Relaxed structures: Ca0.5Pb0.5HfO3/KNbO3 on KNbO3(001)

Each layer is strained to the substrate's lattice, and an alloy is one ordered cell. In a superlattice, the layers' middles were held while the interfaces relaxed.

Bulk Ca0.5Pb0.5HfO3, strained in its (001) plane, started from a⁻a⁻c⁻ tilts (Ca0.5Pb0.5HfO3), relaxed in r2SCAN:
{"group": "P2/c", "cell": {"a": 5.652, "b": 5.652, "c": 8.261, "beta": 90.1}, "sites": [["Ca", "2f", 0.5, 0.489, 0.75], ["Hf", "2c", 0, 0.5, 0], ["Hf", "2d", 0.5, 0, 0], ["O", "2e", 0, 0.448, 0.75], ["O", "2f", 0.5, 0.0689, 0.75], ["O", "4g", 0.1986, 0.1983, 0.0242], ["O", "4g", 0.3113, 0.3111, 0.47], ["Pb", "2e", 0, 0.0079, 0.75]]}

A superlattice of the two layers (5 Ca, 11 Hf, 13 K, 13 Nb, 72 O and 6 Pb atoms), relaxed in r2SCAN:
120
Lattice="5.652 0 0 0 5.652 0 0 0 48.4941" pbc="T T T"
Hf 5.648 5.638 0.04
O 4.039 1.299 0.348
O 4.296 4.119 0.262
Pb 5.639 2.747 2.045
O 2.519 3.023 2.042
Ca 2.785 5.476 1.988
O 0.411 5.632 2.076
O 3.887 1.075 3.714
O 4.517 3.946 3.867
Hf 5.619 0.005 4.112
Hf 2.824 2.825 4.092
O 1.121 1.689 4.345
O 1.716 4.55 4.453
Ca 2.795 0.196 6.139
O 3.197 2.583 6.138
Pb 0.023 2.952 6.134
O 5.147 0.025 6.151
O 1.715 4.537 7.801
O 1.169 1.656 7.885
Hf 0 0 8.189
Hf 2.826 2.826 8.189
O 4.483 3.996 8.493
O 3.937 1.115 8.577
Pb 5.62 2.698 10.236
O 2.436 3.056 10.236
Ca 2.854 5.449 10.236
O 0.503 5.644 10.236
O 3.937 1.115 11.895
O 4.483 3.996 11.98
Hf 0 0 12.283
Hf 2.826 2.826 12.283
O 1.169 1.656 12.587
O 1.715 4.537 12.671
O 5.149 0.008 14.33
Ca 2.798 0.203 14.33
O 3.216 2.596 14.33
Pb 0.032 2.954 14.33
O 1.722 4.552 16.022
O 1.148 1.671 16.092
Hf 5.624 0.003 16.356
Hf 2.83 2.825 16.366
O 4.504 3.97 16.637
O 3.907 1.091 16.734
O 0.428 0.04 18.404
Pb 5.624 2.69 18.447
O 2.521 3.013 18.414
Ca 2.778 5.457 18.413
O 3.94 1.101 20.087
O 4.525 3.935 20.419
Hf 0.025 5.646 20.437
Hf 2.793 2.795 20.458
O 1.692 4.503 20.545
O 1.083 1.722 20.694
K 2.796 0.029 22.548
Pb 5.565 2.935 22.464
O 3.035 2.788 22.593
O 5.564 5.629 22.588
Nb 5.537 0.026 24.549
O 1.452 1.415 24.52
O 1.449 4.232 24.5
O 4.289 1.427 24.616
Nb 2.724 2.838 24.554
O 4.275 4.246 24.609
O 2.835 2.828 26.54
K 2.777 0.005 26.552
K 5.607 2.836 26.56
O 0.068 5.649 26.555
Nb 5.529 0 28.527
O 1.451 1.418 28.545
O 4.275 1.412 28.526
Nb 2.701 2.826 28.537
O 1.451 4.236 28.547
O 4.274 4.243 28.527
O 0.016 0.001 30.525
K 2.801 0 30.535
O 2.851 2.826 30.524
K 5.625 2.826 30.534
Nb 0 0 32.51
O 1.413 1.413 32.509
O 4.239 1.413 32.51
Nb 2.826 2.826 32.51
O 1.413 4.239 32.509
O 4.239 4.239 32.51
O -0.001 0 34.508
K 2.825 0 34.508
K 0.001 2.826 34.508
O 2.827 2.826 34.508
Nb 0 0 36.506
O 1.413 1.413 36.506
O 4.239 1.413 36.506
Nb 2.826 2.826 36.506
O 1.413 4.239 36.506
O 4.239 4.239 36.506
O 0.001 0 38.504
K 2.827 0 38.504
O 2.825 2.826 38.504
K 5.651 2.826 38.504
O 1.418 1.455 40.495
O 4.236 1.455 40.506
Nb 2.827 2.711 40.48
O 1.417 4.275 40.495
O 4.24 4.274 40.506
Nb 0.004 5.533 40.518
O 0.022 0.035 42.483
K 0.008 2.777 42.491
O 2.809 2.86 42.504
K 2.827 5.602 42.491
O 1.429 1.46 44.519
O 4.243 1.46 44.45
Nb 2.84 2.714 44.454
O 1.417 4.277 44.531
O 4.24 4.277 44.463
Nb 5.65 5.538 44.522
O 5.567 0.049 46.45
K 0.011 2.818 46.473
O 2.942 2.821 46.525
K 2.823 5.639 46.471
O 1.575 4.351 48.421
O 1.318 1.576 48.47
Nb 2.785 2.815 48.47
